Relaxed point defects in Li2O (Pnma)

Each is one defect in a periodic cell, named by the atoms that it adds and removes. Nearby atoms may have rearranged, and its site needn't be the most stable one. Unless it was free, the lattice is the bulk crystal's, which may come from another functional.

N in place of one O atom (Li64NO31, charge +1, atomic moments summing to 1.4 μB), loosely relaxed in r2SCAN:
96
Lattice="5.0542 -6.1787 5.8127 -5.0542 -6.1787 5.8127 5.0542 -6.1787 -5.8127" pbc="T T T"
Li 4.324 -6.956 -3.391
Li 5.791 -8.516 -2.476
O 3.83 -8.487 -2.298
O 3.828 -5.409 -2.312
Li 2.454 -10.053 -1.959
Li 7.538 -10.052 -1.991
Li 2.437 -6.939 -1.957
Li 2.438 -3.878 -1.958
Li 4.959 -10.053 -0.956
Li 4.86 -7.098 -1.041
O 1.289 -11.586 -0.587
O 6.34 -11.586 -0.592
O 1.287 -8.494 -0.589
O 6.341 -8.428 -0.6
O 1.29 -5.407 -0.592
O 1.286 -2.324 -0.587
Li 3.24 -11.586 -0.455
Li 8.286 -11.587 -0.466
Li 3.213 -8.519 -0.454
Li 3.26 -5.408 -0.459
Li 1.801 -10.047 0.452
Li 6.859 -10.033 0.458
Li 1.823 -6.95 0.459
Li 1.824 -3.867 0.46
O 3.764 -10.04 0.589
O 3.796 -6.947 0.567
Li 0.042 -11.587 0.893
Li 5.118 -11.587 0.92
Li 0.078 -8.514 0.939
Li 5.102 -8.496 0.926
Li 0.079 -2.301 0.941
Li 0.141 -5.408 0.994
Li 2.597 -11.584 1.939
Li 7.631 -11.588 1.966
Li 2.595 -8.507 1.956
Li 2.589 -5.41 1.977
O 1.228 -13.144 2.295
O 6.29 -13.129 2.325
O 1.228 -10.029 2.295
O 6.289 -10.045 2.325
O 1.248 -6.942 2.309
O 1.247 -3.875 2.309
Li 4.341 -13.133 2.441
Li -0.731 -10.039 2.422
Li 4.341 -10.041 2.444
Li -0.715 -6.955 2.448
Li -0.716 -3.862 2.449
Li 4.338 -6.966 2.453
Li 0.688 -11.586 3.244
Li 0.736 -8.479 3.336
Li 5.768 -14.679 3.363
Li 5.751 -11.587 3.374
Li 5.769 -8.494 3.365
Li 0.727 -5.409 3.374
O 3.814 -14.677 3.485
O 3.757 -11.588 3.51
O -1.224 -8.507 3.515
O 3.815 -8.494 3.485
O -1.229 -5.41 3.507
O 3.816 -5.41 3.478
Li 2.482 -13.172 3.792
Li 2.481 -10.001 3.793
Li 2.483 -6.945 3.823
Li -2.601 -6.941 3.854
Li -0.195 -9.898 4.77
Li 4.987 -16.218 4.874
Li 5.025 -13.171 4.897
Li 5.025 -10.003 4.898
Li 4.988 -6.957 4.876
Li -0.096 -6.941 4.857
N 1.299 -11.587 5.163
O 1.288 -8.569 5.212
Li 3.251 -14.674 5.345
Li 3.252 -8.5 5.345
Li 3.43 -11.586 5.389
Li -1.842 -8.478 5.359
Li 1.803 -6.963 6.269
Li -3.252 -6.948 6.265
O 3.754 -16.216 6.391
Li 1.845 -13.192 6.371
O 3.767 -13.131 6.405
O -1.257 -10.048 6.38
Li 1.845 -9.982 6.372
O 3.768 -10.043 6.405
O -1.291 -6.955 6.399
O 3.753 -6.958 6.392
Li 0.046 -8.499 6.737
Li 0.026 -11.587 6.864
Li 2.595 -14.716 7.826
Li 2.605 -11.587 7.816
Li -2.46 -8.489 7.768
Li 2.595 -8.458 7.825
O 1.242 -13.124 8.15
O 1.241 -10.05 8.15
Li -0.718 -10.029 8.267
Li 0.712 -11.587 9.205

N in place of one O atom (Li64NO31, charge +3), loosely relaxed in r2SCAN:
96
Lattice="5.0542 -6.1787 5.8127 -5.0542 -6.1787 5.8127 5.0542 -6.1787 -5.8127" pbc="T T T"
Li 4.373 -6.949 -3.302
Li 5.806 -8.501 -2.415
O 3.833 -8.474 -2.263
Li 7.586 -10.072 -2.062
Li 2.431 -10.048 -1.98
O 4.066 -5.406 -1.98
Li 2.284 -7.243 -1.91
Li 2.406 -3.84 -1.823
Li 4.965 -10.035 -0.904
Li 4.806 -7.165 -0.928
O 1.297 -11.612 -0.624
O 6.355 -11.539 -0.581
O 1.268 -8.548 -0.643
O 6.339 -8.388 -0.568
O 1.255 -5.481 -0.564
Li 3.252 -11.591 -0.475
Li 8.31 -11.552 -0.468
O 1.33 -2.361 -0.547
Li 3.206 -8.608 -0.405
Li 3.091 -5.677 -0.364
Li 1.779 -10.071 0.444
Li 6.841 -10.007 0.435
Li 1.655 -3.921 0.444
Li 1.732 -7.085 0.537
O 3.774 -10.099 0.649
O 3.649 -7.122 0.713
Li 0.066 -11.622 0.887
Li 5.118 -11.605 0.913
Li 0.021 -8.582 0.913
Li 5.133 -8.463 0.996
Li 0.121 -2.213 0.99
Li 0.173 -5.539 1.057
Li 7.54 -11.558 1.895
Li 2.675 -11.497 1.904
Li 2.768 -8.564 1.901
Li 2.511 -5.549 2.064
O 1.24 -13.108 2.333
O 6.281 -13.126 2.319
O 1.275 -9.976 2.3
O 1.181 -6.857 2.333
O 1.307 -3.84 2.268
O 6.36 -10.08 2.391
Li -0.762 -6.942 2.444
Li -0.68 -3.831 2.436
Li 4.301 -13.104 2.463
Li 4.427 -10.074 2.476
Li -0.645 -10.045 2.483
Li 4.286 -7.016 2.579
Li 0.817 -8.392 3.2
Li 5.698 -14.739 3.317
Li 0.916 -11.516 3.282
O 3.792 -14.706 3.421
Li 5.748 -11.607 3.43
Li 5.851 -8.475 3.36
Li 0.696 -5.342 3.392
O 3.69 -11.583 3.526
O -1.204 -8.49 3.492
O -1.24 -5.363 3.481
O 3.819 -5.402 3.461
O 3.902 -8.533 3.563
Li 2.55 -13.233 3.805
Li 2.586 -9.89 3.78
Li -2.606 -6.814 3.752
Li 2.379 -6.94 3.918
Li -0.051 -9.383 4.681
Li -0.036 -6.872 4.83
Li 5 -16.276 4.855
Li 5.041 -13.245 4.895
Li 4.932 -9.846 4.868
Li 5.004 -6.948 4.878
N -0.085 -11.213 5.026
O 1.36 -8.358 5.185
Li 3.258 -14.716 5.318
Li -1.856 -8.386 5.288
Li 3.645 -11.579 5.37
Li 3.259 -8.445 5.405
O -0.96 -10.36 5.947
Li 1.694 -9.926 6.254
Li -3.223 -6.921 6.264
Li 1.883 -6.881 6.265
Li 1.957 -13.292 6.416
O 3.795 -13.154 6.362
O 3.668 -10.038 6.412
O -1.265 -7.005 6.402
O 3.761 -16.229 6.454
O 3.797 -6.91 6.463
Li 0.247 -8.208 6.826
Li -0.041 -11.953 6.88
Li 2.657 -11.4 7.742
Li 2.682 -14.869 7.817
Li 2.656 -8.509 7.765
Li -2.555 -8.385 7.801
O 1.187 -13.102 8.072
O 1.221 -10.017 8.076
Li -0.688 -10.071 8.175
Li 0.71 -11.569 9.139

N in place of one O atom (Li64NO31, charge +2, atomic moments summing to 0.7 μB), relaxed in r2SCAN:
96
Lattice="5.0542 -6.1787 5.8127 -5.0542 -6.1787 5.8127 5.0542 -6.1787 -5.8127" pbc="T T T"
Li 4.302 -6.962 -3.405
Li 5.729 -8.571 -2.501
O 3.821 -8.505 -2.289
O 3.806 -5.408 -2.319
Li 7.524 -10.022 -1.96
Li 2.48 -7.095 -1.99
Li 2.479 -3.72 -1.988
Li 2.445 -10.059 -1.945
Li 4.838 -7.106 -1.094
Li 4.962 -10.073 -0.904
O 1.289 -11.585 -0.606
O 6.328 -11.585 -0.556
O 1.316 -8.511 -0.598
O 6.369 -8.43 -0.643
O 1.176 -5.407 -0.559
O 1.315 -2.306 -0.598
Li 8.252 -11.586 -0.486
Li 3.214 -5.407 -0.502
Li 3.245 -11.585 -0.42
Li 3.239 -8.541 -0.424
Li 1.796 -10.053 0.441
Li 6.848 -10.015 0.472
Li 1.846 -6.952 0.458
O 3.803 -6.934 0.536
Li 1.846 -3.863 0.459
O 3.753 -10.049 0.635
Li 0.008 -11.585 0.863
Li 5.184 -8.357 0.899
Li 5.164 -11.585 0.957
Li 0.108 -8.562 0.968
Li 0.108 -2.253 0.968
Li 0.302 -5.408 1.148
Li 7.73 -11.586 1.869
Li 2.582 -8.503 1.925
Li 2.44 -11.587 1.984
Li 2.586 -5.408 2.032
O 1.174 -13.193 2.264
O 6.268 -13.121 2.343
O 6.268 -10.051 2.344
O 1.173 -9.978 2.264
O 1.277 -6.911 2.319
O 1.277 -3.904 2.32
Li 4.385 -13.268 2.373
Li -0.753 -10.032 2.409
Li 4.385 -9.903 2.374
Li 4.313 -6.968 2.452
Li -0.699 -6.932 2.478
Li -0.698 -3.882 2.479
Li 0.662 -11.586 3.224
Li 0.674 -8.422 3.313
Li 5.784 -14.703 3.355
Li 6.12 -11.586 3.398
Li 5.784 -8.469 3.355
Li 0.744 -5.408 3.437
O 3.817 -14.656 3.491
O -1.234 -8.488 3.523
O 3.817 -8.515 3.492
O -1.223 -5.408 3.537
O 3.829 -5.408 3.487
Li 2.318 -13.428 3.832
Li 2.317 -9.743 3.832
Li 2.47 -6.971 3.853
Li -2.609 -6.933 3.868
O 2.939 -11.586 3.961
Li -0.217 -9.887 4.719
N 1.794 -11.586 4.845
Li 4.977 -16.258 4.872
Li -0.092 -6.92 4.909
Li 4.977 -6.913 4.872
Li 5.076 -13.249 4.989
Li 5.076 -9.924 4.989
O 1.314 -8.564 5.17
Li 3.295 -14.7 5.376
Li -1.816 -8.453 5.39
Li 3.295 -8.471 5.377
Li 3.584 -11.586 5.661
Li 1.915 -13.135 6.271
O -1.251 -10.06 6.35
Li 1.915 -10.038 6.271
Li 1.794 -6.978 6.284
Li -3.259 -6.94 6.253
O 3.737 -16.25 6.389
O -1.302 -6.942 6.448
O 3.737 -6.922 6.389
O 3.814 -13.224 6.489
O 3.815 -9.947 6.489
Li 0.13 -8.637 6.713
Li -0.051 -11.587 6.854
Li -2.473 -8.489 7.738
Li 2.669 -14.592 7.756
Li 2.67 -8.581 7.755
Li 2.578 -11.585 7.882
O 1.232 -13.11 8.078
O 1.231 -10.061 8.077
Li -0.742 -10.026 8.266
Li 0.701 -11.586 9.17

N in place of one O atom (Li160NO79, charge -1), relaxed in r2SCAN:
240
Lattice="0 12.3575 0 -10.1084 6.1787 -5.8127 -5.0542 6.1787 11.6255" pbc="T T T"
Li -10.046 6.951 -4.871
Li -10.042 10.013 -4.868
Li -10.054 13.13 -4.875
Li -10.041 16.247 -4.868
Li -7.551 6.952 -3.841
Li -7.553 9.999 -3.791
Li -7.542 13.13 -3.821
Li -7.554 16.261 -3.791
O -8.908 8.501 -3.546
O -8.877 11.581 -3.484
O -8.876 14.678 -3.484
O -8.908 17.759 -3.547
Li -10.864 8.496 -3.378
Li -10.828 11.58 -3.367
Li -10.827 14.68 -3.367
Li -10.864 17.764 -3.377
Li -9.513 6.951 -2.453
Li -4.34 6.951 -2.453
Li -4.35 3.859 -2.45
O -6.256 6.952 -2.352
Li -9.415 10.016 -2.425
Li -4.349 10.043 -2.45
Li -9.403 13.13 -2.434
Li -4.355 13.13 -2.445
Li -9.415 16.244 -2.425
O -11.456 19.308 -2.397
O -11.375 10.046 -2.334
O -6.292 10.056 -2.318
O -11.354 13.13 -2.32
O -6.309 13.131 -2.324
O -11.374 16.213 -2.334
O -6.292 16.205 -2.319
Li -7.67 11.565 -1.954
Li -7.67 14.694 -1.955
Li -7.765 5.59 -1.928
Li -7.766 8.313 -1.927
Li -5.141 5.406 -0.949
Li -5.14 8.495 -0.948
Li -10.164 11.587 -0.911
Li -5.146 11.574 -0.948
Li -10.164 14.672 -0.911
Li -5.146 14.685 -0.948
Li -10.115 8.49 -0.849
Li -10.115 17.769 -0.849
O -3.768 3.863 -0.599
N -8.809 6.951 -0.632
O -3.767 6.951 -0.589
O -3.768 10.038 -0.598
O -8.845 10.103 -0.564
O -8.835 13.129 -0.574
O -3.78 13.129 -0.591
O -8.845 16.156 -0.564
Li -1.814 3.866 -0.463
Li -1.816 6.951 -0.46
Li -11.921 10.032 -0.469
Li -6.896 10.019 -0.482
Li -1.814 10.036 -0.463
Li -11.929 13.13 -0.463
Li -6.882 13.129 -0.469
Li -1.82 13.13 -0.469
Li -11.921 16.228 -0.468
Li -6.896 16.24 -0.482
Li -11.865 19.309 -0.479
Li -6.854 6.951 -0.432
Li -3.26 11.576 0.446
Li -3.261 14.683 0.445
Li -3.261 5.408 0.459
Li -8.284 8.493 0.455
Li -3.26 8.494 0.459
Li -8.299 11.595 0.474
Li -8.299 14.664 0.473
Li -8.283 17.767 0.455
O -1.309 2.32 0.561
O -6.303 5.379 0.606
O -1.293 5.408 0.584
O -11.434 8.521 0.618
O -6.303 8.522 0.607
O -1.293 8.495 0.584
O -11.411 11.593 0.593
O -6.352 11.591 0.581
O -1.309 11.583 0.561
O -11.411 14.667 0.593
O -6.352 14.668 0.581
O -11.434 17.74 0.618
Li -4.994 6.951 0.934
Li -5.014 10.046 0.914
Li -10.046 10.05 0.949
Li -10.06 13.13 0.939
Li -5.015 13.13 0.916
Li -10.045 16.21 0.95
Li -5.015 16.214 0.913
Li -10.01 19.308 0.925
Li -7.554 6.952 1.921
Li -2.509 13.13 1.931
Li -12.555 19.309 1.95
Li -2.484 3.872 1.967
Li -2.47 6.951 1.979
Li -12.562 10.016 1.953
Li -7.524 10.027 1.97
Li -2.484 10.03 1.967
Li -12.575 13.131 1.961
Li -7.53 13.13 1.98
Li -12.562 16.245 1.953
Li -7.524 16.233 1.97
O -3.809 5.412 2.33
O -3.809 8.489 2.331
O -8.876 11.592 2.335
O -3.841 11.576 2.303
O -8.876 14.668 2.334
O -3.841 14.683 2.302
Li -5.768 5.408 2.446
Li -10.818 8.494 2.448
O -8.872 8.517 2.353
Li -5.768 8.493 2.446
Li -5.781 11.582 2.439
Li -5.781 14.677 2.438
O -8.872 17.744 2.353
Li -10.818 17.768 2.449
Li -10.833 11.587 2.451
Li -10.833 14.675 2.451
Li -4.339 6.951 3.374
Li -9.395 10.046 3.38
Li -4.342 10.04 3.365
Li -9.4 13.131 3.376
Li -4.342 13.13 3.358
Li -9.395 16.215 3.38
Li -4.343 16.219 3.365
Li -9.387 19.309 3.37
O -6.3 6.951 3.494
O -11.357 10.044 3.496
O -6.299 10.043 3.501
O -11.358 13.131 3.49
O -6.306 13.13 3.493
O -11.357 16.217 3.496
O -6.299 16.217 3.5
O -11.355 19.31 3.499
Li -2.586 5.399 3.836
Li -7.636 8.491 3.829
Li -2.586 8.502 3.837
Li -12.708 11.582 3.83
Li -7.645 11.582 3.839
Li -2.594 11.607 3.815
Li -12.708 14.68 3.83
Li -7.645 14.679 3.839
Li -2.594 14.653 3.815
Li -12.702 17.764 3.833
Li -7.636 17.77 3.829
Li -12.702 20.855 3.832
Li -5.122 5.404 4.88
Li -5.122 8.5 4.88
Li -10.179 11.586 4.888
Li -5.124 11.586 4.877
Li -10.179 14.675 4.889
Li -5.124 14.675 4.877
Li -10.176 17.768 4.873
Li -10.176 20.85 4.873
O -3.777 6.951 5.234
O -8.831 10.047 5.239
O -3.782 10.039 5.228
O -13.884 13.13 5.209
O -8.833 13.131 5.236
O -3.781 13.13 5.223
O -13.884 16.223 5.216
O -8.831 16.214 5.239
O -3.783 16.222 5.228
O -13.886 19.308 5.234
O -8.825 19.309 5.235
O -13.884 22.395 5.216
Li -11.927 13.131 5.347
Li -6.873 6.952 5.352
Li -11.928 10.038 5.356
Li -6.875 10.042 5.355
Li -6.873 13.131 5.354
Li -11.928 16.223 5.356
Li -6.876 16.22 5.355
Li -11.932 19.309 5.354
Li -3.251 5.402 6.274
Li -8.309 8.498 6.274
Li -3.251 8.501 6.274
Li -13.358 11.585 6.254
Li -8.31 11.589 6.278
Li -3.251 11.593 6.264
Li -13.359 14.676 6.254
Li -8.31 14.673 6.278
Li -3.252 14.668 6.264
Li -13.353 17.756 6.285
Li -8.309 17.763 6.274
Li -13.353 20.862 6.285
O -6.351 8.498 6.397
O -11.406 11.585 6.394
O -6.351 11.588 6.398
O -11.407 14.676 6.395
O -6.351 14.675 6.398
O -11.398 17.77 6.391
O -6.351 17.764 6.397
O -11.398 20.85 6.39
Li -5 6.952 6.745
Li -4.997 10.047 6.748
Li -4.994 13.131 6.748
Li -4.997 16.215 6.748
Li -10.06 19.309 6.742
Li -10.065 10.044 6.75
Li -10.07 13.131 6.77
Li -10.065 16.217 6.751
Li -7.534 10.043 7.787
Li -7.528 13.13 7.787
Li -7.534 16.218 7.787
Li -7.536 19.309 7.789
O -3.826 5.406 8.129
O -8.878 8.492 8.132
O -3.826 8.498 8.129
O -8.868 11.579 8.133
O -3.831 11.589 8.134
O -8.868 14.681 8.133
O -3.831 14.673 8.134
O -8.878 17.767 8.132
Li -5.783 8.498 8.254
Li -10.851 11.58 8.275
Li -5.782 11.588 8.26
Li -10.85 14.68 8.276
Li -5.782 14.674 8.26
Li -10.849 17.763 8.255
Li -5.783 17.764 8.254
Li -10.849 20.855 8.254
Li -4.345 6.952 9.172
Li -4.345 10.043 9.172
Li -4.343 13.131 9.178
Li -4.344 16.218 9.172
O -6.303 6.952 9.296
O -6.303 10.04 9.298
O -6.304 13.131 9.304
O -6.303 16.222 9.298
Li -7.656 8.501 9.657
Li -7.657 11.584 9.658
Li -7.657 14.677 9.659
Li -7.656 17.76 9.657
Li -5.128 8.496 10.686
Li -5.115 11.583 10.701
Li -5.115 14.677 10.701
Li -5.128 17.764 10.686

N in place of one O atom (Li160NO79, atomic moments summing to 0.7 μB), relaxed in r2SCAN:
240
Lattice="0 12.3575 0 -10.1084 6.1787 -5.8127 -5.0542 6.1787 11.6255" pbc="T T T"
Li -10.055 6.951 -4.907
Li -10.041 10.033 -4.89
Li -10.041 13.13 -4.885
Li -10.041 16.228 -4.89
Li -7.531 6.952 -3.855
Li -7.524 10.037 -3.846
Li -7.526 13.13 -3.844
Li -7.524 16.224 -3.845
O -8.884 8.514 -3.536
O -8.869 11.59 -3.502
O -8.869 14.669 -3.502
O -8.884 17.746 -3.536
Li -10.835 8.505 -3.388
Li -10.824 11.587 -3.374
Li -10.824 14.673 -3.374
Li -10.835 17.755 -3.388
Li -4.344 3.859 -2.452
Li -9.439 6.952 -2.529
Li -4.344 10.043 -2.451
Li -9.388 10.057 -2.466
Li -9.391 13.13 -2.452
Li -9.387 16.203 -2.467
Li -4.348 6.951 -2.441
Li -4.342 13.13 -2.45
O -11.368 19.308 -2.352
O -6.32 6.952 -2.308
O -11.346 10.041 -2.323
O -6.3 10.041 -2.326
O -11.349 13.13 -2.322
O -6.298 13.13 -2.326
O -11.346 16.219 -2.323
O -6.3 16.219 -2.326
Li -7.704 5.432 -1.972
Li -7.701 8.473 -1.974
Li -7.649 11.586 -1.974
Li -7.649 14.674 -1.975
Li -10.159 8.583 -0.959
Li -10.16 17.675 -0.961
Li -5.113 5.385 -0.934
Li -5.114 8.516 -0.934
Li -10.164 11.596 -0.931
Li -5.119 11.587 -0.938
Li -10.164 14.663 -0.93
Li -5.119 14.672 -0.938
O -3.77 3.862 -0.592
N -8.812 6.951 -0.649
O -3.772 6.951 -0.586
O -3.77 10.04 -0.592
O -8.824 10.087 -0.591
O -8.822 13.13 -0.589
O -3.774 13.13 -0.59
O -8.824 16.172 -0.591
Li -1.813 3.863 -0.469
Li -1.81 6.951 -0.465
Li -11.923 10.049 -0.464
Li -6.869 10.046 -0.475
Li -1.813 10.04 -0.469
Li -11.923 13.13 -0.462
Li -6.865 13.13 -0.466
Li -1.82 13.13 -0.473
Li -11.923 16.211 -0.464
Li -6.869 16.214 -0.476
Li -11.876 19.309 -0.473
Li -6.785 6.95 -0.423
Li -3.244 5.403 0.458
Li -8.296 8.543 0.478
Li -3.244 8.499 0.457
Li -8.293 11.597 0.46
Li -3.246 11.583 0.453
Li -8.293 14.662 0.46
Li -3.246 14.676 0.453
Li -8.295 17.717 0.477
O -1.294 2.318 0.568
O -6.332 5.394 0.592
O -1.288 5.406 0.581
O -11.378 8.503 0.576
O -6.333 8.507 0.592
O -1.289 8.497 0.581
O -11.401 11.589 0.588
O -6.339 11.587 0.586
O -1.294 11.585 0.568
O -11.4 14.671 0.587
O -6.339 14.672 0.586
O -11.376 17.758 0.574
Li -4.995 10.047 0.931
Li -10.047 10.064 0.933
Li -10.049 13.13 0.93
Li -4.997 13.13 0.928
Li -10.045 16.197 0.933
Li -4.995 16.212 0.93
Li -4.961 6.951 0.961
Li -10.016 19.311 1.004
Li -2.469 3.863 1.97
Li -7.531 6.951 1.952
Li -2.462 6.951 1.972
Li -12.579 10.048 1.972
Li -2.469 10.039 1.97
Li -7.516 10.056 1.984
Li -12.576 13.13 1.97
Li -7.518 13.13 1.977
Li -2.475 13.13 1.955
Li -12.579 16.212 1.972
Li -7.516 16.204 1.983
Li -12.572 19.309 1.968
O -3.812 5.41 2.32
O -8.869 8.504 2.334
O -3.812 8.491 2.319
O -8.868 11.589 2.323
O -3.814 11.583 2.316
O -8.868 14.672 2.323
O -3.814 14.675 2.316
O -8.868 17.757 2.334
Li -5.772 5.403 2.447
Li -10.824 8.508 2.445
Li -5.772 8.498 2.447
Li -10.826 11.591 2.447
Li -5.767 11.588 2.445
Li -10.826 14.671 2.447
Li -5.767 14.671 2.445
Li -10.823 17.754 2.444
Li -4.339 6.951 3.372
Li -9.392 10.046 3.372
Li -4.335 10.04 3.365
Li -9.392 13.13 3.369
Li -4.334 13.129 3.364
Li -9.392 16.215 3.372
Li -4.335 16.218 3.365
Li -9.387 19.309 3.379
O -6.297 6.951 3.484
O -11.35 10.046 3.488
O -6.291 10.044 3.494
O -11.35 13.131 3.49
O -6.292 13.13 3.493
O -11.35 16.216 3.488
O -6.291 16.215 3.494
O -11.345 19.309 3.483
Li -2.586 5.407 3.835
Li -7.638 8.496 3.837
Li -2.586 8.495 3.835
Li -12.702 11.587 3.834
Li -7.641 11.589 3.843
Li -2.587 11.592 3.835
Li -12.702 14.673 3.834
Li -7.641 14.672 3.843
Li -2.587 14.667 3.835
Li -12.699 17.763 3.835
Li -7.638 17.764 3.836
Li -12.699 20.856 3.835
Li -5.116 5.404 4.878
Li -10.167 8.499 4.88
Li -5.116 8.498 4.878
Li -10.171 11.588 4.882
Li -5.113 11.587 4.879
Li -10.171 14.673 4.881
Li -5.113 14.674 4.879
Li -10.167 17.762 4.88
O -3.77 6.951 5.226
O -8.823 10.044 5.23
O -3.766 10.042 5.225
O -13.879 13.13 5.21
O -8.822 13.13 5.228
O -3.754 13.13 5.221
O -13.876 16.223 5.213
O -8.823 16.216 5.23
O -3.766 16.218 5.225
O -13.875 19.309 5.218
O -8.821 19.309 5.229
O -13.876 22.395 5.213
Li -6.866 6.952 5.347
Li -11.92 10.041 5.346
Li -11.922 13.13 5.346
Li -11.92 16.22 5.346
Li -11.918 19.309 5.344
Li -6.867 10.043 5.351
Li -6.865 13.131 5.353
Li -6.867 16.218 5.351
Li -3.247 5.408 6.272
Li -8.299 8.497 6.272
Li -3.247 8.495 6.272
Li -13.355 11.584 6.256
Li -8.301 11.587 6.274
Li -3.232 11.59 6.265
Li -13.355 14.677 6.255
Li -8.301 14.674 6.274
Li -3.232 14.67 6.265
Li -13.351 17.764 6.267
Li -8.299 17.764 6.272
Li -13.351 20.854 6.267
O -6.342 8.498 6.392
O -11.399 11.588 6.396
O -6.343 11.587 6.396
O -11.399 14.673 6.396
O -6.343 14.674 6.396
O -11.395 17.765 6.392
O -6.342 17.764 6.392
O -11.395 20.854 6.391
Li -4.997 6.952 6.742
Li -10.052 10.045 6.746
Li -4.992 10.044 6.742
Li -10.05 13.13 6.745
Li -4.985 13.13 6.739
Li -10.052 16.216 6.746
Li -4.992 16.217 6.742
Li -10.049 19.309 6.743
Li -7.524 10.041 7.783
Li -7.525 13.13 7.786
Li -7.524 16.219 7.783
Li -7.525 19.309 7.781
O -3.818 5.407 8.128
O -8.87 8.497 8.13
O -3.818 8.497 8.128
O -8.877 11.588 8.135
O -3.811 11.587 8.124
O -8.877 14.671 8.135
O -3.811 14.674 8.124
O -8.87 17.763 8.13
Li -5.775 8.498 8.25
Li -5.775 17.764 8.25
Li -10.844 11.583 8.265
Li -5.771 11.587 8.252
Li -10.843 14.677 8.264
Li -5.771 14.674 8.252
Li -10.83 17.763 8.254
Li -10.831 20.854 8.254
Li -4.343 6.952 9.171
Li -4.34 10.043 9.173
Li -4.336 13.13 9.175
Li -4.34 16.218 9.173
O -6.299 6.952 9.295
O -6.297 10.043 9.297
O -6.296 13.13 9.3
O -6.297 16.218 9.297
Li -7.646 8.497 9.647
Li -7.644 11.584 9.646
Li -7.644 14.676 9.646
Li -7.646 17.763 9.647
Li -5.12 8.499 10.679
Li -5.116 11.586 10.688
Li -5.116 14.674 10.688
Li -5.12 17.761 10.679

Sn in place of one O atom (Li64O31Sn, charge -2), loosely relaxed in r2SCAN:
96
Lattice="5.0542 -6.1787 5.8127 -5.0542 -6.1787 5.8127 5.0542 -6.1787 -5.8127" pbc="T T T"
Li 4.317 -6.879 -3.348
O 3.283 -5.546 -2.251
O 3.8 -8.408 -2.222
Li 5.872 -7.998 -2.09
Li 2.433 -9.952 -2.002
Li 2.221 -7.051 -1.963
Li 2.357 -3.885 -1.902
Li 7.239 -10.073 -1.771
Li 4.191 -6.762 -1.177
Li 5.026 -9.877 -0.896
O 1.292 -11.589 -0.658
O 1.256 -8.529 -0.679
O 1.271 -2.334 -0.684
O 6.348 -11.627 -0.586
Li 8.274 -11.597 -0.473
O 6.451 -8.777 -0.489
O 0.97 -5.397 -0.465
Li 3.164 -8.516 -0.374
Li 3.152 -5.308 -0.288
Li 1.83 -10.054 0.299
O 3.737 -10.124 0.387
Li 6.828 -10.135 0.534
Li 1.63 -3.855 0.545
Li 5.274 -7.728 0.617
Li 1.554 -6.963 0.554
O 3.449 -6.996 0.714
Li 0.004 -11.608 0.762
Li 5.071 -11.612 0.834
Li 0.07 -2.133 0.921
Li 0.073 -8.819 1
Li 0.065 -5.335 1.282
Li 2.972 -11.506 1.43
O 1.187 -13.309 1.981
Li 7.56 -11.586 1.973
O 1.294 -9.961 2.024
Li 2.546 -8.367 1.974
Li 2.503 -5.478 2.116
Li 4.491 -9.901 2.156
O 6.251 -13.231 2.26
Li 4.383 -13.148 2.263
O 6.376 -10.064 2.331
O 1.23 -3.99 2.429
Li -0.646 -7.102 2.504
O 1.237 -6.977 2.523
Li 4.262 -6.985 2.488
Li -0.63 -3.713 2.547
Li 1.261 -11.667 2.67
O 3.945 -11.541 2.976
Li -0.523 -10.414 3.038
Li 5.706 -14.688 3.346
Li 5.762 -11.584 3.344
Li 5.795 -8.538 3.252
O -1.283 -5.438 3.323
O 3.816 -14.57 3.489
Li 2.726 -10.2 3.52
Li 0.862 -8.69 3.451
O 3.811 -8.538 3.504
Li 0.618 -5.446 3.466
O 3.831 -5.412 3.529
Li 2.821 -12.957 3.587
O -1.168 -8.649 3.625
Li -2.576 -7.078 3.716
Li 2.363 -6.945 4.005
Li 4.969 -16.281 4.816
Li 4.949 -7.03 4.755
Li 4.985 -9.891 4.89
Li -0.012 -7.059 4.885
Li 4.986 -13.316 4.96
Sn 1.218 -11.683 5.021
Li -0.184 -9.626 5.142
Li -1.784 -5.426 5.09
Li 3.239 -14.721 5.311
Li 3.189 -8.533 5.325
Li -1.912 -8.472 5.44
O 1.275 -8.33 5.376
Li 3.672 -11.583 5.567
Li -3.229 -6.951 6.114
O -1.295 -6.877 6.246
Li 1.823 -6.9 6.315
O 3.773 -16.333 6.385
Li 1.936 -9.86 6.373
O 3.741 -6.934 6.359
Li 2.134 -13.372 6.515
O 3.975 -13.383 6.536
O 3.867 -9.858 6.547
O -1.488 -9.9 6.581
Li 0.184 -8.47 6.927
Li -0.045 -11.311 7.066
Li 2.935 -15.151 7.762
Li 2.438 -11.527 7.758
Li 2.697 -8.389 7.772
Li -2.624 -8.632 7.864
O 1.155 -13.152 8.2
O 1.138 -10.007 8.197
Li -0.91 -9.968 8.394
Li 0.715 -11.608 9.201
